Relaxed crystal structures

InAl4As5 (I-4m2), relaxed in r2SCAN+rVV10:
{"group": "I-4m2", "cell": {"a": 4.061, "c": 28.747}, "sites": [["In", "2a", 0, 0, 0], ["Al", "4e", 0, 0, 0.2014], ["Al", "4e", 0, 0, 0.3958], ["As", "4f", 0, 0.5, 0.0565], ["As", "4f", 0, 0.5, 0.6528], ["As", "2c", 0, 0.5, 0.25]]}

InAl3As4 (R3m), relaxed in r2SCAN+rVV10:
{"group": "R3m", "cell": {"a": 4.075, "c": 40.029}, "sites": [["In", "3a", 0, 0, 0], ["Al", "3a", 0, 0, 0.7516], ["Al", "3a", 0, 0, 0.4994], ["Al", "3a", 0, 0, 0.247], ["As", "3a", 0, 0, 0.0656], ["As", "3a", 0, 0, 0.813], ["As", "3a", 0, 0, 0.5608], ["As", "3a", 0, 0, 0.3078]]}

InAl3As4 (I-42m), relaxed in r2SCAN+rVV10:
{"group": "I-42m", "cell": {"a": 5.765, "c": 23.018}, "sites": [["In", "4e", 0, 0, 0.1269], ["Al", "4e", 0, 0, 0.3765], ["Al", "4c", 0, 0.5, 0], ["Al", "4d", 0, 0.5, 0.25], ["As", "8i", 0.2584, 0.2584, 0.0599], ["As", "8i", 0.2342, 0.2342, 0.3097]]}
